Relaxed structures from a DFT study of In on Ir's site at the top of the slip by 1/6[11-2] on (111) in Ir (Fm-3m)

They can include metastable forms and reference structures, such as a clean host or a free molecule. Learned potentials proposed many of the starting structures, and made any amorphous part.

A guest at one site (InIr119), relaxed in r2SCAN with the slip held:
120
Lattice="8.1569 -4.7094 0 0 9.4187 0 -0.571 1.2401 22.2693" pbc="T T T"
Ir 5.439 -1.571 1.072
Ir 1.36 0.785 1.072
Ir 4.078 0.785 1.073
Ir 6.798 0.784 1.073
Ir -0.001 3.14 1.074
Ir 2.718 3.139 1.074
Ir 5.439 3.14 1.073
Ir 1.359 5.496 1.072
Ir 4.078 5.495 1.071
Ir 6.797 5.494 1.072
Ir -0.001 7.849 1.07
Ir 2.719 7.848 1.075
Ir 4.077 -0.785 3.287
Ir 6.794 -0.783 3.297
Ir 0.001 1.571 3.286
Ir 2.719 1.57 3.295
Ir 5.437 1.571 3.285
Ir 1.36 3.924 3.286
Ir 4.079 3.924 3.285
Ir 6.8 3.925 3.295
Ir 0 6.279 3.288
Ir 2.719 6.276 3.297
Ir 5.438 6.278 3.287
Ir 1.361 8.634 3.286
Ir 6.799 -2.359 5.511
Ir 2.72 0 5.512
Ir 5.447 -0.002 5.497
Ir 6.795 2.349 5.508
Ir 1.359 2.356 5.513
Ir 4.08 2.355 5.51
Ir 0.005 4.708 5.51
Ir 2.721 4.717 5.497
Ir 5.433 4.711 5.509
Ir 1.357 7.068 5.511
Ir 4.079 7.07 5.509
Ir -0.012 9.412 5.49
Ir 5.439 -1.568 7.724
Ir 1.339 0.773 7.687
Ir 4.094 0.777 7.706
Ir 6.8 0.783 7.723
Ir 0.009 3.136 7.736
Ir 5.428 3.134 7.735
Ir 2.719 3.159 7.706
Ir 1.363 5.495 7.724
Ir 4.078 5.497 7.722
Ir 6.797 5.491 7.722
Ir -0.003 7.849 7.723
Ir 2.72 7.858 7.737
Ir 4.092 -0.835 9.941
Ir 6.789 -0.782 9.935
Ir -0.043 1.578 9.926
Ir 5.485 1.574 9.939
Ir 6.802 3.926 9.931
Ir 1.322 3.96 9.94
Ir 4.105 3.963 9.94
Ir 0.005 6.278 9.933
Ir 2.718 6.269 9.934
Ir 5.439 6.285 9.932
Ir 1.346 8.595 9.928
In 2.724 1.573 10.009
Ir 0.793 0.459 12.245
Ir 4.864 -1.904 12.269
Ir 7.588 -1.898 12.262
Ir 3.542 0.413 12.331
Ir 6.225 0.46 12.266
Ir 4.851 2.8 12.262
Ir 7.583 2.811 12.26
Ir 2.13 2.861 12.33
Ir 0.783 5.164 12.27
Ir 3.511 5.163 12.265
Ir 6.227 5.162 12.26
Ir 2.149 7.521 12.261
Ir 7.588 -3.469 14.465
Ir 3.505 -1.125 14.495
Ir 6.225 -1.118 14.473
Ir 2.148 1.24 14.465
Ir 4.875 1.245 14.485
Ir 7.583 1.242 14.472
Ir 0.779 3.599 14.496
Ir 3.514 3.598 14.485
Ir 6.227 3.596 14.471
Ir 4.869 5.946 14.472
Ir 2.144 5.951 14.472
Ir 0.79 8.307 14.465
Ir 6.228 -2.686 16.687
Ir 2.145 -0.33 16.689
Ir 4.869 -0.33 16.692
Ir 7.586 -0.33 16.685
Ir 0.788 2.023 16.69
Ir 3.506 2.025 16.688
Ir 6.227 2.027 16.693
Ir 2.149 4.381 16.693
Ir 4.87 4.381 16.693
Ir 7.585 4.379 16.685
Ir 0.788 6.736 16.687
Ir 3.506 6.735 16.685
Ir 4.867 -1.901 18.906
Ir 7.584 -1.898 18.907
Ir 0.788 0.455 18.905
Ir 3.508 0.454 18.908
Ir 6.226 0.456 18.911
Ir 2.149 2.81 18.908
Ir 4.867 2.81 18.906
Ir 7.587 2.81 18.908
Ir 0.787 5.165 18.907
Ir 3.508 5.164 18.909
Ir 6.227 5.165 18.911
Ir 2.148 7.519 18.91
Ir 7.586 -3.469 21.125
Ir 3.508 -1.115 21.126
Ir 6.227 -1.115 21.123
Ir 2.147 1.241 21.123
Ir 4.865 1.241 21.127
Ir 7.586 1.241 21.125
Ir 0.79 3.595 21.123
Ir 3.506 3.592 21.124
Ir 6.226 3.595 21.125
Ir 2.148 5.949 21.123
Ir 4.867 5.95 21.126
Ir 0.789 8.303 21.126

A guest at one site (InIr119), relaxed in r2SCAN with the slip held:
120
Lattice="8.1569 -4.7094 0 0 9.4187 0 -0.571 1.2401 22.2693" pbc="T T T"
Ir 5.435 -1.569 1.076
Ir 1.359 0.785 1.072
Ir 4.078 0.786 1.066
Ir 6.798 0.785 1.071
Ir 0 3.14 1.065
Ir 2.719 3.139 1.066
Ir 5.441 3.141 1.079
Ir 1.359 5.492 1.077
Ir 4.079 5.495 1.07
Ir 6.797 5.494 1.065
Ir 0.001 7.849 1.065
Ir 2.718 7.848 1.066
Ir 4.086 -0.789 3.275
Ir 6.802 -0.785 3.29
Ir -0.002 1.572 3.287
Ir 2.719 1.569 3.288
Ir 5.435 1.566 3.291
Ir 1.36 3.933 3.274
Ir 4.074 3.924 3.292
Ir 6.789 3.92 3.273
Ir -0.001 6.283 3.291
Ir 2.721 6.282 3.29
Ir 5.44 6.276 3.289
Ir 1.36 8.633 3.286
Ir 6.806 -2.358 5.52
Ir 2.74 -0.012 5.476
Ir 5.44 -0.005 5.509
Ir 4.071 2.35 5.521
Ir 1.36 2.381 5.476
Ir 6.796 2.353 5.509
Ir 0.001 4.711 5.512
Ir 2.717 4.714 5.509
Ir 5.436 4.709 5.509
Ir 1.361 7.073 5.52
Ir 4.081 7.066 5.512
Ir -0.023 9.404 5.471
Ir 5.439 -1.569 7.735
Ir 4.117 0.784 7.736
Ir 6.797 0.784 7.729
Ir 5.439 3.14 7.73
Ir -0.014 3.172 7.736
Ir 2.738 3.173 7.735
Ir 1.361 5.495 7.735
Ir 4.077 5.494 7.729
Ir 6.756 5.492 7.727
Ir -0.022 7.813 7.728
Ir 2.74 7.821 7.739
In 1.356 0.784 7.754
Ir 4.065 -0.774 9.94
Ir 6.796 -0.786 9.945
Ir 5.448 1.572 9.938
Ir 1.363 3.908 9.938
Ir 4.087 3.933 9.939
Ir 6.804 3.928 9.924
Ir -0.006 6.272 9.937
Ir 2.717 6.279 9.946
Ir 5.43 6.279 9.936
Ir -0.034 1.576 9.997
Ir 2.764 1.597 9.997
Ir 1.35 8.6 9.997
Ir 4.867 -1.896 12.265
Ir 7.583 -1.891 12.286
Ir 3.507 0.445 12.279
Ir 0.797 0.461 12.269
Ir 6.222 0.461 12.266
Ir 2.139 2.814 12.279
Ir 4.861 2.807 12.264
Ir 7.588 2.809 12.257
Ir 0.791 5.164 12.265
Ir 3.509 5.157 12.266
Ir 6.227 5.168 12.256
Ir 2.154 7.512 12.286
Ir 7.585 -3.471 14.473
Ir 3.508 -1.118 14.48
Ir 6.226 -1.113 14.471
Ir 2.148 1.24 14.476
Ir 4.867 1.24 14.471
Ir 7.586 1.242 14.466
Ir 0.786 3.598 14.479
Ir 3.508 3.595 14.472
Ir 6.227 3.596 14.467
Ir 2.15 5.949 14.471
Ir 4.869 5.948 14.466
Ir 0.786 8.304 14.472
Ir 6.225 -2.684 16.685
Ir 2.149 -0.331 16.687
Ir 4.866 -0.328 16.689
Ir 7.585 -0.328 16.685
Ir 0.789 2.025 16.687
Ir 3.51 2.026 16.684
Ir 6.227 2.025 16.683
Ir 2.148 4.378 16.687
Ir 4.867 4.38 16.686
Ir 7.585 4.379 16.683
Ir 0.788 6.734 16.687
Ir 3.508 6.732 16.685
Ir 4.867 -1.9 18.905
Ir 7.587 -1.9 18.903
Ir 0.787 0.456 18.903
Ir 3.507 0.456 18.907
Ir 6.227 0.456 18.907
Ir 2.147 2.808 18.903
Ir 4.867 2.81 18.906
Ir 7.586 2.81 18.906
Ir 0.789 5.165 18.904
Ir 3.508 5.164 18.906
Ir 6.226 5.164 18.904
Ir 2.148 7.519 18.906
Ir 7.586 -3.469 21.121
Ir 3.509 -1.115 21.121
Ir 6.226 -1.114 21.123
Ir 2.147 1.241 21.12
Ir 4.868 1.24 21.122
Ir 7.586 1.242 21.122
Ir 0.788 3.595 21.121
Ir 3.508 3.595 21.124
Ir 6.225 3.595 21.121
Ir 4.866 5.949 21.122
Ir 2.148 5.95 21.121
Ir 0.788 8.303 21.122

A guest at one site (InIr119), relaxed in r2SCAN with the slip held:
120
Lattice="8.1569 -4.7094 0 0 9.4187 0 -0.571 1.2401 22.2693" pbc="T T T"
Ir 5.44 -1.573 1.071
Ir 1.36 0.784 1.066
Ir 4.087 0.779 1.053
Ir 6.802 0.785 1.072
Ir -0.002 3.141 1.066
Ir 2.72 3.14 1.067
Ir 5.435 3.136 1.07
Ir 1.36 5.504 1.053
Ir 4.074 5.494 1.071
Ir 6.789 5.489 1.055
Ir -0.002 7.853 1.071
Ir 2.721 7.853 1.071
Ir -0.023 1.555 3.249
Ir 2.742 1.556 3.248
Ir 1.36 3.954 3.249
Ir 4.082 -0.785 3.291
Ir 6.804 -0.789 3.297
Ir 5.439 1.568 3.292
Ir 4.072 3.92 3.299
Ir 6.794 3.925 3.29
Ir 0.001 6.283 3.291
Ir 2.718 6.281 3.291
Ir 5.436 6.276 3.29
Ir 1.359 8.641 3.298
Ir 6.759 -2.354 5.518
Ir 2.74 -0.034 5.517
Ir 5.439 -0.001 5.517
In 1.357 2.354 5.512
Ir 4.117 2.355 5.518
Ir 6.798 2.355 5.519
Ir -0.02 4.744 5.515
Ir 2.738 4.742 5.517
Ir 5.437 4.709 5.517
Ir 1.359 7.065 5.518
Ir 4.079 7.064 5.518
Ir -0.019 9.386 5.517
Ir 5.437 -1.566 7.739
Ir 4.072 0.787 7.731
Ir 6.794 0.785 7.738
Ir 5.439 3.142 7.738
Ir 1.358 5.488 7.73
Ir 4.081 5.494 7.738
Ir 6.804 5.498 7.731
Ir 0.002 7.846 7.74
Ir 2.717 7.846 7.739
Ir 1.359 0.761 7.78
Ir -0.019 3.15 7.78
Ir 2.742 3.154 7.78
Ir 4.073 -0.786 9.942
Ir 5.437 1.574 9.943
Ir 6.801 3.925 9.942
Ir -0.004 6.275 9.943
Ir 2.723 6.276 9.942
Ir 5.44 6.282 9.942
Ir 6.794 -0.775 9.962
Ir -0.008 1.566 9.952
Ir 2.722 1.567 9.95
Ir 1.358 3.927 9.951
Ir 4.081 3.927 9.96
Ir 1.367 8.627 9.962
Ir 4.868 -1.901 12.264
Ir 7.585 -1.898 12.273
Ir 0.79 0.454 12.272
Ir 3.509 0.456 12.27
Ir 6.225 0.452 12.262
Ir 2.146 2.809 12.266
Ir 4.869 2.811 12.269
Ir 7.585 2.81 12.265
Ir 0.791 5.165 12.27
Ir 3.508 5.165 12.269
Ir 6.228 5.166 12.262
Ir 2.144 7.52 12.262
Ir 7.584 -3.47 14.468
Ir 3.507 -1.115 14.466
Ir 6.225 -1.114 14.47
Ir 2.149 1.24 14.47
Ir 4.867 1.241 14.47
Ir 7.585 1.239 14.466
Ir 0.791 3.596 14.471
Ir 3.509 3.595 14.468
Ir 6.227 3.595 14.468
Ir 2.148 5.949 14.469
Ir 4.866 5.95 14.47
Ir 0.789 8.304 14.472
Ir 6.227 -2.684 16.683
Ir 2.148 -0.33 16.684
Ir 4.867 -0.33 16.684
Ir 7.588 -0.33 16.681
Ir 0.787 2.025 16.681
Ir 3.506 2.026 16.685
Ir 6.227 2.025 16.683
Ir 2.147 4.379 16.683
Ir 4.867 4.379 16.684
Ir 7.586 4.38 16.684
Ir 0.788 6.735 16.683
Ir 3.508 6.735 16.683
Ir 4.866 -1.901 18.902
Ir 7.586 -1.899 18.902
Ir 0.789 0.455 18.903
Ir 3.509 0.455 18.902
Ir 6.226 0.455 18.902
Ir 2.148 2.81 18.9
Ir 4.868 2.809 18.902
Ir 7.586 2.811 18.902
Ir 0.789 5.165 18.902
Ir 3.508 5.165 18.904
Ir 6.225 5.164 18.901
Ir 2.148 7.52 18.901
Ir 7.586 -3.47 21.114
Ir 3.507 -1.115 21.12
Ir 6.227 -1.114 21.115
Ir 2.147 1.24 21.114
Ir 4.865 1.241 21.126
Ir 7.586 1.24 21.114
Ir 0.788 3.595 21.122
Ir 3.508 3.596 21.115
Ir 6.226 3.594 21.12
Ir 2.148 5.949 21.115
Ir 4.869 5.951 21.126
Ir 0.789 8.303 21.126

A guest at one site (InIr119), relaxed in r2SCAN with the slip held:
120
Lattice="8.1569 -4.7094 0 0 9.4187 0 -0.571 1.2401 22.2693" pbc="T T T"
Ir 1.337 0.771 1.031
Ir 4.1 0.772 1.03
Ir 2.72 3.167 1.03
Ir 5.442 -1.57 1.07
Ir 6.799 0.781 1.07
Ir 0.008 3.135 1.078
Ir 5.431 3.135 1.079
Ir 1.361 5.497 1.07
Ir 4.077 5.497 1.07
Ir 6.795 5.492 1.071
Ir -0.003 7.849 1.07
Ir 2.719 7.857 1.079
Ir 4.098 -0.819 3.296
Ir 6.797 -0.785 3.295
Ir -0.04 1.57 3.295
In 2.72 1.571 3.297
Ir 5.479 1.57 3.296
Ir 6.798 3.925 3.295
Ir 1.338 3.958 3.295
Ir 4.099 3.959 3.295
Ir 0 6.279 3.296
Ir 2.719 6.279 3.295
Ir 5.438 6.279 3.295
Ir 1.339 8.6 3.295
Ir 6.798 -2.352 5.523
Ir 5.43 0.004 5.516
Ir 6.799 2.357 5.523
Ir -0.004 4.709 5.522
Ir 2.719 4.701 5.514
Ir 5.441 4.71 5.523
Ir 1.361 7.063 5.522
Ir 4.077 7.061 5.522
Ir 0.007 9.423 5.515
Ir 2.72 -0.029 5.563
Ir 1.337 2.369 5.563
Ir 4.101 2.368 5.564
Ir 5.434 -1.57 7.738
Ir 1.361 0.785 7.742
Ir 4.079 0.783 7.744
Ir 6.794 0.789 7.738
Ir 2.718 3.141 7.743
Ir 1.358 5.491 7.738
Ir 4.08 5.49 7.738
Ir 6.8 5.498 7.739
Ir 0.004 7.848 7.738
Ir -0.011 3.144 7.756
Ir 5.45 3.147 7.755
Ir 2.718 7.838 7.756
Ir 4.079 -0.786 9.949
Ir 6.797 -0.786 9.937
Ir 0 1.567 9.949
Ir 2.72 1.571 9.941
Ir 5.438 1.57 9.948
Ir 1.359 3.925 9.948
Ir 4.079 3.924 9.95
Ir 6.797 3.925 9.937
Ir 0.002 6.278 9.944
Ir 2.718 6.28 9.937
Ir 5.438 6.281 9.944
Ir 1.358 8.635 9.949
Ir 4.867 -1.901 12.264
Ir 7.585 -1.898 12.265
Ir 0.788 0.455 12.265
Ir 3.507 0.455 12.264
Ir 6.227 0.456 12.265
Ir 2.147 2.808 12.264
Ir 4.868 2.81 12.264
Ir 7.585 2.81 12.261
Ir 0.788 5.166 12.265
Ir 3.509 5.165 12.263
Ir 6.226 5.164 12.264
Ir 2.148 7.519 12.267
Ir 7.585 -3.469 14.467
Ir 3.507 -1.115 14.468
Ir 6.227 -1.115 14.467
Ir 2.148 1.241 14.464
Ir 4.866 1.24 14.467
Ir 7.586 1.24 14.468
Ir 0.79 3.595 14.464
Ir 3.505 3.594 14.464
Ir 6.226 3.594 14.467
Ir 2.148 5.949 14.466
Ir 4.868 5.95 14.468
Ir 0.789 8.304 14.467
Ir 6.226 -2.685 16.681
Ir 2.148 -0.33 16.681
Ir 4.869 -0.329 16.68
Ir 7.585 -0.33 16.68
Ir 0.789 2.025 16.68
Ir 3.507 2.025 16.679
Ir 6.227 2.025 16.68
Ir 2.148 4.38 16.68
Ir 4.867 4.379 16.681
Ir 7.585 4.38 16.679
Ir 0.789 6.736 16.681
Ir 3.507 6.735 16.679
Ir 4.867 -1.9 18.9
Ir 7.586 -1.899 18.895
Ir 0.789 0.454 18.895
Ir 3.506 0.455 18.894
Ir 6.225 0.456 18.906
Ir 2.148 2.811 18.902
Ir 4.867 2.811 18.895
Ir 7.586 2.81 18.9
Ir 0.789 5.164 18.895
Ir 3.508 5.164 18.895
Ir 6.228 5.166 18.906
Ir 2.148 7.518 18.906
Ir 7.577 -3.475 21.102
Ir 3.509 -1.11 21.12
Ir 6.229 -1.119 21.12
Ir 2.149 1.239 21.115
Ir 4.876 1.236 21.102
Ir 7.591 1.24 21.121
Ir 0.787 3.596 21.116
Ir 3.508 3.595 21.116
Ir 6.224 3.591 21.12
Ir 4.862 5.949 21.121
Ir 2.149 5.959 21.102
Ir 0.786 8.309 21.121

A guest at one site (InIr119), relaxed in r2SCAN with the slip held:
120
Lattice="8.1569 -4.7094 0 0 9.4187 0 -0.571 1.2401 22.2693" pbc="T T T"
Ir 5.438 -1.569 1.076
In 1.36 0.785 1.076
Ir 4.118 0.785 1.075
Ir 6.798 0.784 1.075
Ir 5.438 3.14 1.076
Ir -0.02 3.174 1.075
Ir 2.738 3.173 1.075
Ir 1.36 5.494 1.075
Ir 4.078 5.494 1.075
Ir 6.758 5.494 1.076
Ir -0.02 7.816 1.076
Ir 2.739 7.814 1.077
Ir 4.071 -0.781 3.293
Ir 6.794 -0.784 3.3
Ir -0.023 1.582 3.342
Ir 2.744 1.584 3.341
Ir 5.439 1.572 3.301
Ir 1.359 3.916 3.292
Ir 4.081 3.925 3.301
Ir 6.805 3.929 3.292
Ir 0.001 6.277 3.3
Ir 2.718 6.276 3.301
Ir 5.437 6.283 3.3
Ir 1.359 8.606 3.341
Ir 6.788 -2.35 5.539
Ir 2.721 -0.001 5.526
Ir 5.436 0.004 5.522
Ir 1.36 2.355 5.526
Ir 4.087 2.36 5.539
Ir 6.802 2.355 5.522
Ir -0.002 4.705 5.521
Ir 2.721 4.706 5.522
Ir 5.441 4.713 5.522
Ir 1.359 7.054 5.539
Ir 4.074 7.065 5.522
Ir -0.001 9.418 5.526
Ir 5.44 -1.57 7.733
Ir 1.36 0.785 7.736
Ir 4.079 0.784 7.744
Ir 6.798 0.785 7.74
Ir 0.001 3.14 7.743
Ir 2.719 3.14 7.744
Ir 5.435 3.138 7.733
Ir 1.36 5.496 7.733
Ir 4.078 5.494 7.739
Ir 6.798 5.494 7.744
Ir -0.001 7.849 7.744
Ir 2.719 7.849 7.744
Ir 4.076 -0.787 9.943
Ir 6.796 -0.785 9.942
Ir 0.002 1.57 9.942
Ir 2.72 1.57 9.94
Ir 5.439 1.572 9.942
Ir 1.356 3.924 9.941
Ir 4.08 3.925 9.944
Ir 6.798 3.926 9.941
Ir 0.002 6.277 9.943
Ir 2.72 6.278 9.941
Ir 5.437 6.28 9.941
Ir 1.359 8.635 9.941
Ir 4.868 -1.9 12.261
Ir 7.587 -1.901 12.259
Ir 0.786 0.455 12.259
Ir 3.507 0.457 12.264
Ir 6.227 0.456 12.261
Ir 2.15 2.809 12.261
Ir 4.866 2.81 12.263
Ir 7.586 2.809 12.262
Ir 0.788 5.164 12.261
Ir 3.506 5.164 12.261
Ir 6.226 5.165 12.261
Ir 2.149 7.52 12.262
Ir 7.586 -3.469 14.462
Ir 3.509 -1.115 14.463
Ir 6.225 -1.114 14.464
Ir 2.148 1.241 14.463
Ir 4.868 1.239 14.464
Ir 7.586 1.241 14.464
Ir 0.789 3.594 14.463
Ir 3.509 3.596 14.466
Ir 6.225 3.595 14.462
Ir 4.865 5.949 14.463
Ir 2.147 5.951 14.462
Ir 0.788 8.303 14.464
Ir 6.227 -2.684 16.673
Ir 2.147 -0.33 16.673
Ir 4.865 -0.328 16.684
Ir 7.586 -0.33 16.673
Ir 0.788 2.025 16.68
Ir 3.508 2.026 16.673
Ir 6.226 2.025 16.678
Ir 2.148 4.38 16.674
Ir 4.869 4.381 16.685
Ir 7.586 4.379 16.673
Ir 0.789 6.733 16.685
Ir 3.507 6.734 16.678
Ir 4.87 -1.904 18.901
Ir 7.584 -1.898 18.896
Ir 0.788 0.455 18.896
Ir 3.517 0.45 18.883
Ir 6.231 0.455 18.901
Ir 2.149 2.81 18.896
Ir 4.864 2.806 18.9
Ir 7.584 2.814 18.901
Ir 0.788 5.175 18.883
Ir 3.503 5.164 18.901
Ir 6.218 5.159 18.882
Ir 2.15 7.524 18.901
Ir 7.563 -3.483 21.08
Ir 3.511 -1.115 21.119
Ir 6.234 -1.119 21.128
Ir 2.171 1.228 21.079
Ir 4.868 1.238 21.119
Ir 7.587 1.243 21.119
Ir 0.789 3.622 21.079
Ir 3.5 3.591 21.128
Ir 6.223 3.595 21.119
Ir 4.865 5.947 21.119
Ir 2.147 5.951 21.119
Ir 0.789 8.313 21.128
